Relaxed point defects in IrKO2 (P63/mmc)

Each is one defect in a periodic cell, named by the atoms that it adds and removes. Nearby atoms may have rearranged, and its site needn't be the most stable one. Unless it was free, the lattice is the bulk crystal's, which may come from another functional.

One Ir vacancy (Ir17K18O36, charge -3), relaxed in r2SCAN:
71
Lattice="9.8203 0 0 4.9102 8.5047 0 0 0 11.0988" pbc="T T T"
Ir 4.908 2.837 0.008
O 4.907 0.978 0.936
O 3.298 3.765 0.937
O 6.517 3.764 0.94
O 9.818 3.789 0.909
O 8.187 6.612 0.909
O 11.45 6.613 0.909
O 1.778 1.03 0.983
O 8.035 1.035 0.987
O 4.911 6.444 0.989
K 9.819 1.819 2.601
K 6.481 7.599 2.601
K 13.162 7.601 2.593
K 8.161 4.715 2.727
K 11.476 4.716 2.726
K 9.82 7.584 2.726
K 3.305 1.911 2.784
K 6.509 1.911 2.786
K 4.907 4.684 2.786
O 1.631 0.945 4.649
O 8.186 0.944 4.648
O 9.819 3.763 4.622
O 4.908 6.621 4.649
O 8.166 6.626 4.622
O 11.471 6.626 4.622
O 4.908 0.956 4.674
O 3.279 3.777 4.674
O 6.538 3.777 4.674
Ir 3.264 0.002 5.548
Ir 6.553 0.002 5.547
Ir 9.819 0.002 5.548
Ir 8.186 2.83 5.547
Ir 11.452 2.83 5.548
Ir 6.541 5.679 5.548
Ir 9.819 5.672 5.507
Ir 13.096 5.679 5.547
Ir 4.909 2.837 5.588
O 9.82 1.888 6.446
O 8.19 4.731 6.42
O 11.448 4.732 6.421
O 6.542 7.565 6.446
O 9.819 7.553 6.421
O 13.096 7.564 6.445
O 3.257 1.883 6.473
O 6.561 1.883 6.473
O 4.909 4.746 6.473
K 9.82 3.824 8.309
K 8.219 6.597 8.309
K 11.423 6.598 8.312
K 4.908 0.925 8.369
K 3.251 3.792 8.369
K 6.567 3.793 8.369
K 1.566 0.907 8.503
K 8.247 0.91 8.495
K 4.909 6.689 8.491
O 9.817 2.065 10.106
O 6.693 7.473 10.107
O 12.951 7.479 10.111
O 3.277 1.895 10.185
O 6.54 1.896 10.186
O 4.91 4.72 10.186
O 8.211 4.744 10.155
O 11.429 4.744 10.157
O 9.82 7.531 10.157
Ir 3.266 0.001 11.096
Ir 6.552 0.003 11.097
Ir 8.185 2.834 11.096
Ir 11.451 2.833 11.096
Ir 6.543 5.674 11.097
Ir 9.82 5.673 11.087
Ir 13.097 5.676 11.097

One Ir vacancy (Ir17K18O36, charge -2, atomic moments summing to 0.9 μB), relaxed in r2SCAN:
71
Lattice="9.8203 0 0 4.9102 8.5047 0 0 0 11.0988" pbc="T T T"
Ir 6.555 0.002 0.001
Ir 9.817 5.67 0.001
Ir 13.097 5.682 0.002
O 4.904 0.98 0.916
O 3.295 3.762 0.913
O 6.532 3.772 0.9
O 9.819 3.78 0.917
O 8.182 6.617 0.917
O 11.45 6.614 0.915
O 1.785 1.036 0.981
O 8.02 1.051 0.979
O 4.916 6.421 0.977
K 9.823 1.821 2.636
K 6.486 7.602 2.633
K 13.157 7.6 2.621
K 8.165 4.717 2.747
K 11.476 4.714 2.744
K 9.818 7.587 2.743
K 3.307 1.911 2.8
K 6.5 1.914 2.804
K 4.906 4.673 2.805
O 8.186 0.945 4.648
O 9.819 3.763 4.624
O 4.908 6.621 4.647
O 8.166 6.627 4.624
O 11.471 6.626 4.62
O 1.632 0.945 4.652
O 4.908 0.956 4.675
O 3.279 3.776 4.675
O 6.538 3.777 4.674
Ir 3.264 0.003 5.549
Ir 6.553 0.002 5.546
Ir 9.819 0.002 5.548
Ir 8.186 2.83 5.548
Ir 11.452 2.83 5.549
Ir 6.541 5.679 5.547
Ir 9.82 5.672 5.506
Ir 13.096 5.679 5.545
Ir 4.908 2.836 5.588
O 9.819 1.888 6.448
O 8.19 4.732 6.421
O 11.449 4.733 6.42
O 6.542 7.564 6.447
O 9.82 7.553 6.419
O 13.096 7.564 6.443
O 3.257 1.883 6.475
O 6.561 1.882 6.471
O 4.908 4.746 6.47
K 6.562 3.792 8.347
K 9.821 3.835 8.29
K 8.228 6.594 8.29
K 11.421 6.598 8.295
K 4.909 0.922 8.352
K 3.251 3.794 8.351
K 1.571 0.909 8.474
K 8.242 0.907 8.462
K 4.905 6.687 8.458
O 9.812 2.088 10.118
O 6.708 7.458 10.116
O 12.943 7.473 10.113
O 3.278 1.895 10.18
O 6.546 1.892 10.178
O 4.909 4.729 10.178
O 8.196 4.736 10.194
O 11.432 4.747 10.181
O 9.823 7.529 10.179
Ir 3.263 0.003 11.094
Ir 4.911 2.838 11.094
Ir 8.194 2.816 11.096
Ir 11.451 2.827 11.093
Ir 6.534 5.692 11.097

One interstitial O atom (Ir18K18O37, charge -2), loosely relaxed in r2SCAN:
73
Lattice="9.8203 0 0 4.9102 8.5047 0 0 0 11.0988" pbc="T T T"
Ir 7.989 8.418 0.122
O 1.436 0.935 0.833
O 8.203 0.959 0.844
O 3.268 3.795 0.845
O 6.546 3.827 0.844
O 8.053 6.485 0.838
O 4.877 6.623 0.779
O 11.444 6.641 0.848
O 9.792 3.788 0.886
O 5.296 1.198 0.973
O 3.432 0.121 2.025
K 11.464 4.748 2.723
K 4.933 4.776 2.706
K 13.12 7.591 2.708
K 9.87 1.898 2.758
K 6.639 1.962 2.836
K 3.363 2.194 2.833
K 8.192 4.791 2.757
K 6.437 7.525 2.789
K 10.085 7.494 2.837
O 1.655 0.982 4.667
O 4.932 0.981 4.686
O 8.204 0.967 4.658
O 6.555 3.822 4.659
O 9.84 3.816 4.65
O 3.286 3.853 4.716
O 4.896 6.63 4.682
O 8.204 6.647 4.668
O 11.506 6.625 4.715
Ir 8.198 2.868 5.547
Ir 0.016 0.03 5.556
Ir 3.29 0.034 5.555
Ir 6.561 0.032 5.571
Ir 4.924 2.867 5.572
Ir 11.472 2.867 5.567
Ir 6.56 5.705 5.557
Ir 9.835 5.702 5.567
Ir 13.109 5.702 5.61
O 9.829 1.921 6.444
O 8.195 4.756 6.446
O 6.558 7.59 6.448
O 3.287 1.922 6.464
O 6.564 1.924 6.452
O 4.934 4.747 6.468
O 11.458 4.75 6.486
O 9.834 7.591 6.464
O 13.104 7.607 6.465
K 1.642 0.969 8.327
K 8.179 0.953 8.311
K 6.531 3.81 8.311
K 9.81 3.799 8.32
K 4.848 6.605 8.251
K 8.189 6.648 8.33
K 4.879 0.952 8.387
K 3.236 3.745 8.359
K 11.385 6.638 8.359
O 6.433 7.519 9.951
O 6.58 1.934 10.115
O 9.789 1.923 10.13
O 8.173 4.72 10.131
O 4.817 4.752 10.064
O 13.044 7.505 10.066
O 11.421 4.731 10.175
O 3.25 1.804 10.29
O 9.711 7.622 10.293
Ir 6.546 0.047 11.047
Ir 4.929 2.852 11.042
Ir 6.486 5.658 10.957
Ir 13.054 5.674 11.026
Ir 14.667 8.498 10.954
Ir 11.428 2.822 11.082
Ir 8.176 2.856 11.061
Ir 9.772 5.69 11.084

One interstitial O atom (Ir18K18O37, charge -1, atomic moments summing to 0.9 μB), loosely relaxed in r2SCAN:
73
Lattice="9.8203 0 0 4.9102 8.5047 0 0 0 11.0988" pbc="T T T"
Ir 8.064 8.461 0.17
O 1.468 0.972 0.839
O 8.196 0.953 0.831
O 3.27 3.794 0.841
O 6.538 3.824 0.831
O 8.101 6.492 0.839
O 4.893 6.629 0.795
O 11.446 6.642 0.841
O 5.165 1.118 0.906
O 9.812 3.8 0.858
O 3.345 0.065 2.063
K 4.918 4.764 2.725
K 11.461 4.752 2.736
K 13.11 7.584 2.725
K 6.591 1.941 2.792
K 9.855 1.903 2.765
K 8.19 4.785 2.765
K 6.372 7.483 2.824
K 3.326 2.184 2.854
K 10.08 7.496 2.854
O 8.193 0.964 4.647
O 6.546 3.816 4.647
O 9.835 3.813 4.645
O 1.647 0.978 4.666
O 4.925 0.979 4.675
O 3.281 3.854 4.716
O 4.883 6.624 4.699
O 8.196 6.644 4.666
O 11.504 6.622 4.716
Ir 8.191 2.864 5.534
Ir 3.284 0.032 5.551
Ir 6.558 0.03 5.566
Ir 9.828 0.029 5.556
Ir 4.92 2.867 5.567
Ir 11.465 2.867 5.563
Ir 6.554 5.699 5.556
Ir 9.831 5.698 5.563
Ir 13.102 5.699 5.618
O 6.561 1.923 6.441
O 9.821 1.922 6.434
O 8.19 4.747 6.434
O 6.553 7.588 6.448
O 3.283 1.923 6.46
O 4.932 4.745 6.473
O 11.451 4.746 6.483
O 9.832 7.589 6.459
O 13.1 7.606 6.473
K 1.633 0.979 8.298
K 4.904 0.966 8.337
K 8.183 0.963 8.302
K 3.254 3.764 8.34
K 6.541 3.807 8.302
K 9.815 3.801 8.304
K 4.892 6.629 8.279
K 8.19 6.631 8.299
K 11.412 6.642 8.34
O 6.574 1.93 10.127
O 9.796 1.924 10.134
O 8.179 4.724 10.134
O 4.849 4.755 10.094
O 13.068 7.53 10.095
O 6.527 7.574 10.058
O 11.442 4.742 10.16
O 3.26 1.793 10.285
O 9.708 7.634 10.285
Ir 6.547 0.043 11.04
Ir 9.781 0.009 10.985
Ir 4.925 2.851 11.039
Ir 6.513 5.669 10.984
Ir 13.07 5.681 11.033
Ir 11.436 2.836 11.063
Ir 8.181 2.858 11.057
Ir 9.788 5.688 11.063

One interstitial K atom (Ir18K19O36, charge +1), loosely relaxed in r2SCAN:
73
Lattice="9.8203 0 0 4.9102 8.5047 0 0 0 11.0988" pbc="T T T"
Ir 4.91 2.836 0.003
O 9.82 3.847 0.799
O 8.241 6.582 0.799
O 11.398 6.582 0.798
O 1.613 0.932 0.895
O 4.91 0.941 0.89
O 8.207 0.932 0.894
O 3.269 3.783 0.89
O 6.55 3.783 0.89
O 4.91 6.643 0.893
K -0.001 0 2.765
K 3.274 1.891 2.764
K 6.547 1.891 2.764
K 9.825 2.461 2.762
K 4.91 4.727 2.763
K 8.15 4.706 2.761
K 11.491 4.708 2.762
K 7.041 7.276 2.763
K 12.596 7.277 2.762
K 9.819 7.598 2.761
O 1.613 0.932 4.633
O 4.91 0.941 4.636
O 8.207 0.932 4.634
O 3.269 3.783 4.636
O 6.55 3.783 4.636
O 4.91 6.643 4.634
O 9.82 3.846 4.727
O 8.24 6.582 4.727
O 11.4 6.582 4.727
Ir 3.277 0.002 5.548
Ir 6.544 0.001 5.548
Ir 1.639 2.838 5.548
Ir 4.91 2.836 5.524
Ir 8.182 2.838 5.548
Ir 3.272 5.668 5.548
Ir 6.548 5.667 5.548
Ir 0 0.001 5.61
Ir 9.82 5.671 5.648
O 3.272 1.89 6.415
O 6.549 1.89 6.415
O 4.91 4.727 6.415
O 9.821 1.906 6.457
O 8.148 4.706 6.475
O 11.493 4.706 6.476
O 6.56 7.554 6.457
O 9.821 7.602 6.476
O 13.082 7.554 6.458
K 1.645 0.951 8.313
K 4.911 0.978 8.312
K 8.175 0.951 8.313
K 3.301 3.766 8.313
K 6.521 3.766 8.312
K 9.821 3.779 8.311
K 4.911 6.606 8.313
K 8.183 6.617 8.311
K 11.458 6.617 8.311
O 8.148 4.705 10.148
O 11.493 4.705 10.148
O 9.821 7.602 10.148
O 3.271 1.89 10.211
O 6.549 1.89 10.211
O 9.821 1.906 10.167
O 4.91 4.728 10.211
O 6.559 7.554 10.167
O 13.082 7.554 10.167
Ir 0 0.002 11.014
Ir 9.82 5.67 10.976
Ir 3.276 0.002 11.077
Ir 6.544 0.002 11.077
Ir 1.639 2.839 11.077
Ir 8.181 2.839 11.077
Ir 3.272 5.668 11.077
Ir 6.548 5.667 11.077

One interstitial Ir atom (Ir19K18O36, charge +1, atomic moments summing to 2 μB), loosely relaxed in r2SCAN:
73
Lattice="9.8203 0 0 4.9102 8.5047 0 0 0 11.0988" pbc="T T T"
Ir 11.458 2.844 0.012
O 1.637 0.903 0.814
O 4.929 0.928 0.838
O 8.166 0.928 0.835
O 4.894 6.605 0.843
O 8.199 6.605 0.844
O 3.291 3.8 0.86
O 6.548 3.766 0.887
O 9.803 3.799 0.859
O 11.458 6.61 0.866
Ir 1.633 1.169 2.775
K 6.546 1.735 2.775
K 3.938 2.255 2.774
K 9.148 2.26 2.775
K 11.456 4.674 2.774
K 4.868 4.811 2.775
K 8.226 4.813 2.775
K 6.545 7.018 2.774
K 9.774 7.579 2.775
K 13.141 7.582 2.775
O 1.637 0.903 4.737
O 4.93 0.928 4.712
O 8.167 0.928 4.715
O 3.292 3.8 4.688
O 6.548 3.766 4.663
O 9.803 3.799 4.69
O 4.895 6.605 4.707
O 8.199 6.605 4.706
O 11.458 6.61 4.684
Ir 11.459 2.844 5.536
Ir 4.918 2.831 5.591
Ir 8.178 2.832 5.592
Ir 3.271 5.663 5.585
Ir 6.548 5.657 5.582
Ir 9.824 5.664 5.585
Ir 8.2 8.491 5.585
Ir 11.457 8.492 5.597
Ir 14.717 8.491 5.587
O 3.262 1.893 6.448
O 9.835 1.894 6.45
O 6.548 1.885 6.481
O 4.915 4.72 6.469
O 8.181 4.72 6.471
O 11.459 4.688 6.455
O 6.548 7.551 6.463
O 9.818 7.554 6.479
O 13.098 7.553 6.477
K 1.639 0.94 8.324
K 4.905 0.945 8.324
K 8.191 0.945 8.324
K 3.284 3.774 8.324
K 6.548 3.776 8.324
K 9.814 3.774 8.324
K 4.914 6.604 8.324
K 8.182 6.604 8.324
K 11.457 6.595 8.324
O 3.262 1.893 10.201
O 6.548 1.885 10.168
O 9.835 1.894 10.198
O 4.915 4.72 10.179
O 8.181 4.72 10.177
O 11.459 4.689 10.193
O 6.548 7.551 10.185
O 9.818 7.555 10.17
O 13.098 7.554 10.171
Ir 4.918 2.832 11.058
Ir 8.178 2.832 11.056
Ir 3.272 5.664 11.063
Ir 6.547 5.657 11.067
Ir 9.823 5.665 11.063
Ir 8.2 8.491 11.063
Ir 11.457 8.492 11.052
Ir 14.717 8.491 11.062

O in place of one K atom (Ir18K17O37, charge -1, atomic moments summing to 1.7 μB), loosely relaxed in r2SCAN:
72
Lattice="9.8203 0 0 4.9102 8.5047 0 0 0 11.0988" pbc="T T T"
O 1.63 0.952 0.816
O 8.195 0.953 0.755
O 9.825 3.773 0.812
O 4.91 0.948 0.9
O 3.265 3.775 0.888
O 6.562 3.771 0.879
O 4.91 6.634 0.88
O 8.179 6.611 0.897
O 11.46 6.614 0.901
O 9.255 1.632 2.783
K 3.108 1.883 2.775
K 6.649 1.874 2.774
K 8.287 4.499 2.775
K 11.371 4.589 2.774
K 4.926 4.739 2.775
K 9.795 7.542 2.775
K 6.422 7.744 2.775
K 13.148 7.694 2.775
O 11.461 6.614 4.649
O 4.911 0.947 4.65
O 1.631 0.952 4.734
O 3.265 3.775 4.661
O 6.563 3.771 4.672
O 9.826 3.773 4.737
O 4.91 6.634 4.67
O 8.179 6.612 4.654
O 8.195 0.952 4.796
Ir 0.005 0.009 5.602
Ir 3.274 0.003 5.564
Ir 6.546 -0.001 5.564
Ir 1.635 2.834 5.595
Ir 4.91 2.834 5.552
Ir 8.194 2.835 5.601
Ir 6.55 5.672 5.554
Ir 9.824 5.669 5.565
Ir 13.093 5.671 5.553
O 9.824 7.564 6.449
O 3.293 1.888 6.466
O 6.528 1.886 6.473
O 9.83 1.896 6.514
O 4.91 4.725 6.452
O 8.182 4.74 6.466
O 11.466 4.744 6.467
O 13.081 7.545 6.473
O 6.559 7.552 6.467
K 1.656 0.941 8.325
K 4.906 0.939 8.325
K 8.175 0.94 8.324
K 3.276 3.782 8.325
K 6.543 3.785 8.324
K 9.828 3.801 8.325
K 4.912 6.609 8.325
K 8.194 6.622 8.324
K 11.449 6.617 8.324
O 9.829 1.895 10.135
O 3.293 1.887 10.183
O 6.527 1.886 10.175
O 4.909 4.724 10.196
O 8.182 4.741 10.181
O 11.466 4.744 10.182
O 13.08 7.545 10.175
O 6.559 7.551 10.182
O 9.824 7.563 10.2
Ir 0.004 0.009 11.047
Ir 8.192 2.836 11.047
Ir 3.274 0.002 11.085
Ir 6.545 0 11.085
Ir 4.911 2.833 11.096
Ir 11.455 2.834 11.054
Ir 6.55 5.672 11.094
Ir 9.823 5.669 11.084
Ir 13.093 5.672 11.096

O in place of one K atom (Ir18K17O37, charge -3), relaxed in r2SCAN:
72
Lattice="9.8203 0 0 4.9102 8.5047 0 0 0 11.0988" pbc="T T T"
O 1.635 0.944 0.754
O 8.186 0.948 0.76
O 9.817 3.781 0.757
O 4.908 0.946 0.884
O 3.253 3.768 0.878
O 6.562 3.769 0.879
O 4.908 6.636 0.878
O 8.179 6.615 0.883
O 11.457 6.614 0.885
K 2.937 1.877 2.774
K 6.861 1.879 2.773
O 9.854 1.865 2.775
K 11.285 4.444 2.773
K 8.344 4.453 2.773
K 4.904 4.725 2.773
K 9.82 7.56 2.774
K 6.393 7.835 2.774
K 13.256 7.849 2.774
O 4.909 0.944 4.664
O 3.254 3.768 4.67
O 6.563 3.769 4.667
O 4.909 6.634 4.67
O 8.18 6.613 4.665
O 11.457 6.613 4.663
O 1.637 0.942 4.796
O 8.187 0.947 4.789
O 9.818 3.777 4.788
Ir 6.55 0 5.591
Ir 9.82 0.008 5.624
Ir 4.91 2.829 5.556
Ir 8.191 2.831 5.623
Ir 11.448 2.83 5.624
Ir 6.548 5.671 5.557
Ir 9.818 5.668 5.592
Ir 13.088 5.672 5.556
Ir 8.182 8.502 5.596
O 3.301 1.889 6.493
O 6.52 1.89 6.491
O 9.819 1.891 6.542
O 4.909 4.724 6.457
O 8.168 4.749 6.493
O 11.469 4.751 6.492
O 6.557 7.534 6.495
O 13.081 7.536 6.492
O 9.824 7.558 6.484
K 1.654 0.934 8.323
K 4.911 0.929 8.324
K 8.163 0.933 8.323
K 3.277 3.783 8.323
K 6.537 3.783 8.323
K 9.819 3.805 8.323
K 4.907 6.606 8.324
K 8.197 6.624 8.323
K 11.445 6.624 8.323
O 9.819 1.892 10.102
O 3.3 1.89 10.154
O 6.519 1.89 10.156
O 4.909 4.724 10.189
O 8.167 4.749 10.154
O 11.469 4.751 10.155
O 6.557 7.535 10.153
O 13.081 7.537 10.156
O 9.823 7.56 10.163
Ir 9.82 0.011 11.022
Ir 8.191 2.83 11.023
Ir 11.446 2.83 11.023
Ir 3.271 0 11.052
Ir 6.549 0.001 11.056
Ir 4.908 2.83 11.09
Ir 6.548 5.672 11.089
Ir 9.817 5.671 11.053
Ir 13.089 5.672 11.09

O in place of one K atom (Ir18K17O37, charge -2, atomic moments summing to 0.8 μB), relaxed in r2SCAN:
72
Lattice="9.8203 0 0 4.9102 8.5047 0 0 0 11.0988" pbc="T T T"
O 1.624 0.942 0.778
O 8.178 0.943 0.768
O 9.812 3.773 0.773
O 4.903 0.944 0.896
O 3.248 3.766 0.882
O 6.555 3.766 0.88
O 4.902 6.63 0.881
O 8.173 6.609 0.896
O 11.452 6.61 0.894
K 3.01 1.877 2.775
K 6.819 1.883 2.775
O 9.771 1.904 2.775
K 8.311 4.508 2.775
K 11.312 4.5 2.775
K 4.9 4.719 2.775
K 9.821 7.558 2.775
K 6.427 7.77 2.775
K 13.224 7.8 2.775
O 4.903 0.944 4.654
O 3.247 3.766 4.668
O 6.555 3.766 4.671
O 4.901 6.629 4.669
O 8.174 6.609 4.655
O 11.452 6.61 4.656
O 1.623 0.943 4.772
O 8.177 0.943 4.782
O 9.812 3.773 4.778
Ir 9.813 0.003 5.619
Ir 4.901 2.827 5.554
Ir 8.182 2.829 5.62
Ir 11.443 2.828 5.618
Ir 6.541 5.667 5.554
Ir 9.814 5.667 5.58
Ir 13.082 5.667 5.555
Ir 8.177 8.502 5.576
Ir 11.447 8.5 5.581
O 3.29 1.882 6.481
O 6.513 1.883 6.482
O 9.813 1.887 6.534
O 4.902 4.721 6.453
O 8.166 4.747 6.482
O 11.459 4.746 6.484
O 6.556 7.537 6.48
O 13.071 7.536 6.483
O 9.809 7.557 6.46
K 1.647 0.93 8.325
K 4.9 0.927 8.325
K 8.156 0.93 8.325
K 3.271 3.778 8.325
K 6.533 3.78 8.325
K 9.812 3.799 8.325
K 4.903 6.604 8.325
K 8.188 6.621 8.324
K 11.434 6.62 8.324
O 9.813 1.887 10.115
O 3.291 1.882 10.168
O 6.513 1.883 10.166
O 4.903 4.721 10.196
O 8.167 4.747 10.166
O 11.459 4.746 10.166
O 6.556 7.536 10.168
O 13.071 7.535 10.166
O 9.81 7.556 10.189
Ir 9.813 0.003 11.03
Ir 8.181 2.829 11.029
Ir 11.443 2.828 11.031
Ir 4.902 2.826 11.095
Ir 6.542 5.667 11.095
Ir 9.813 5.668 11.069
Ir 13.082 5.667 11.094
Ir 8.177 8.501 11.072
Ir 11.447 8.5 11.069

O in place of one Ir atom (Ir17K18O37, charge +1), loosely relaxed in r2SCAN:
72
Lattice="9.8203 0 0 4.9102 8.5047 0 0 0 11.0988" pbc="T T T"
Ir 8.198 2.823 0.005
Ir 11.442 2.827 0.004
Ir 3.284 5.669 0.017
Ir 6.538 5.67 0.018
Ir 8.16 8.503 0.016
Ir 11.483 8.503 0.014
Ir 9.819 5.671 0.05
O 4.907 0.962 0.85
O 1.854 1.09 0.95
O 3.3 3.748 0.867
O 6.524 3.753 0.865
O 4.91 6.341 0.948
O 7.967 1.09 0.962
O 9.819 3.777 0.955
O 8.176 6.613 0.956
O 11.463 6.611 0.954
K 9.82 1.825 2.728
K 6.485 7.592 2.717
K 13.153 7.593 2.714
K 8.163 4.708 2.822
K 11.478 4.709 2.821
K 9.821 7.576 2.818
K 3.328 1.907 2.875
K 6.489 1.91 2.873
K 4.91 4.655 2.873
O 9.82 3.757 4.64
O 8.169 6.618 4.637
O 11.471 6.617 4.637
O 1.635 0.937 4.655
O 4.91 0.939 4.689
O 8.184 0.937 4.655
O 3.277 3.767 4.683
O 6.543 3.767 4.684
O 4.909 6.611 4.651
Ir 3.277 5.668 5.548
Ir 6.543 5.669 5.548
Ir 9.821 5.664 5.517
Ir 4.91 8.499 5.548
Ir 1.633 2.821 5.553
Ir 4.91 2.824 5.587
Ir 8.188 2.821 5.554
Ir 8.176 8.497 5.555
Ir 11.465 8.497 5.554
O 9.821 1.878 6.446
O 8.188 4.726 6.423
O 11.454 4.725 6.423
O 9.821 7.545 6.427
O 6.543 7.556 6.443
O 13.098 7.556 6.443
O 3.26 1.874 6.467
O 6.562 1.874 6.466
O 4.911 4.725 6.455
K 9.82 3.843 8.226
K 11.427 6.597 8.249
K 4.911 0.921 8.293
K 3.254 3.778 8.29
K 6.568 3.777 8.29
K 4.911 6.614 8.32
K 8.215 6.596 8.25
K 1.564 0.905 8.386
K 8.259 0.904 8.385
O 3.262 1.882 10.162
O 6.562 1.88 10.162
O 9.82 2.2 10.184
O 4.912 4.722 10.17
O 8.215 4.745 10.236
O 11.423 4.746 10.236
O 6.737 7.431 10.22
O 12.904 7.429 10.221
O 9.822 7.526 10.246
O 4.911 8.29 10.279
Ir 4.913 2.825 11.06

O in place of one Ir atom (Ir17K18O37, charge -1, atomic moments summing to 1.9 μB), loosely relaxed in r2SCAN:
72
Lattice="9.8203 0 0 4.9102 8.5047 0 0 0 11.0988" pbc="T T T"
Ir 6.55 0.02 0.041
Ir 8.202 2.831 0.019
Ir 11.453 2.831 0.008
Ir 3.299 5.65 0.04
Ir 6.559 5.675 0.018
Ir 9.833 5.671 0.025
Ir 8.185 8.491 0.008
O 4.899 0.975 0.916
O 3.3 3.743 0.918
O 6.523 3.758 0.919
O 9.831 3.789 0.948
O 8.203 6.607 0.949
O 11.467 6.612 0.939
O 1.829 1.049 0.975
O 7.988 1.1 1.019
O 4.953 6.358 1.017
K 9.834 1.824 2.677
K 6.503 7.593 2.677
K 13.175 7.598 2.652
K 3.316 1.906 2.842
K 8.169 4.707 2.785
K 11.484 4.716 2.782
K 9.833 7.575 2.782
K 6.483 1.912 2.852
K 4.906 4.647 2.851
O 9.827 3.759 4.635
O 8.176 6.618 4.635
O 11.48 6.62 4.634
O 1.641 0.939 4.659
O 4.909 0.94 4.685
O 8.192 0.938 4.651
O 3.276 3.769 4.685
O 6.544 3.77 4.68
O 4.916 6.613 4.651
Ir 8.192 2.823 5.548
Ir 3.283 5.671 5.55
Ir 6.549 5.669 5.548
Ir 9.829 5.666 5.515
Ir 4.916 8.5 5.55
Ir 1.637 2.822 5.559
Ir 4.908 2.825 5.585
Ir 8.18 8.499 5.559
Ir 11.47 8.5 5.55
O 9.826 1.883 6.448
O 8.194 4.722 6.421
O 11.46 4.73 6.428
O 9.834 7.547 6.428
O 6.551 7.556 6.447
O 13.105 7.558 6.447
O 3.258 1.873 6.48
O 6.553 1.883 6.457
O 4.915 4.721 6.457
K 4.896 0.923 8.341
K 8.175 1.009 8.334
K 3.254 3.766 8.341
K 6.569 3.784 8.339
K 9.84 3.855 8.255
K 4.968 6.564 8.331
K 8.266 6.581 8.254
K 11.461 6.61 8.296
K 1.477 0.845 8.517
O 9.813 2.208 10.146
O 6.826 7.382 10.146
O 14.238 8.211 10.102
O 3.271 1.881 10.18
O 6.555 1.896 10.196
O 4.926 4.717 10.195
O 8.22 4.738 10.206
O 11.441 4.742 10.201
O 9.833 7.527 10.201
O 12.966 7.478 10.193
Ir 4.914 2.83 11.097

O in place of one Ir atom (Ir17K18O37, charge -3), loosely relaxed in r2SCAN:
72
Lattice="9.8203 0 0 4.9102 8.5047 0 0 0 11.0988" pbc="T T T"
O 4.911 0.995 0.922
O 3.304 3.792 0.92
O 6.516 3.791 0.922
O 9.82 3.789 0.885
O 4.911 6.405 0.944
O 8.197 6.622 0.879
O 11.443 6.622 0.878
O 1.907 1.111 0.993
O 7.918 1.11 0.991
O 4.904 7.864 1.084
K 9.82 1.677 2.486
K 8.187 4.694 2.709
K 11.453 4.694 2.708
K 6.661 7.614 2.726
K 9.819 7.59 2.703
K 12.975 7.614 2.727
K 3.339 1.957 2.805
K 6.484 1.955 2.802
K 4.91 4.719 2.797
O 1.634 0.957 4.649
O 8.185 0.956 4.649
O 9.82 3.765 4.62
O 4.909 6.631 4.642
O 8.185 6.619 4.635
O 11.453 6.619 4.635
O 4.91 0.959 4.67
O 3.28 3.79 4.669
O 6.539 3.79 4.668
Ir 3.268 0.009 5.545
Ir 6.552 0.008 5.545
Ir 9.82 0.012 5.541
Ir 8.188 2.835 5.541
Ir 11.452 2.835 5.541
Ir 6.544 5.686 5.543
Ir 9.82 5.669 5.514
Ir 13.096 5.686 5.543
Ir 4.91 2.845 5.581
O 9.821 1.895 6.439
O 8.186 4.73 6.418
O 11.454 4.73 6.418
O 6.544 7.573 6.438
O 9.819 7.562 6.415
O 13.097 7.572 6.438
O 3.261 1.89 6.464
O 6.56 1.89 6.463
O 4.91 4.754 6.462
K 3.255 3.798 8.347
K 6.565 3.798 8.347
K 9.821 3.819 8.303
K 8.232 6.597 8.269
K 11.406 6.597 8.266
K 4.91 0.928 8.355
K 1.569 0.919 8.489
K 8.247 0.921 8.482
K 4.911 6.705 8.462
O 6.732 7.469 10.048
O 12.908 7.47 10.044
O 9.819 2.059 10.102
O 8.214 4.763 10.128
O 11.426 4.765 10.127
O 9.821 7.517 10.113
O 3.296 1.916 10.155
O 6.527 1.915 10.157
O 4.911 4.731 10.151
Ir 6.567 5.684 11.047
Ir 13.075 5.685 11.046
Ir 3.286 0.017 11.065
Ir 6.536 0.016 11.065
Ir 1.648 2.851 11.07
Ir 4.91 2.853 11.09
Ir 8.173 2.852 11.071
Ir 9.821 5.68 11.061
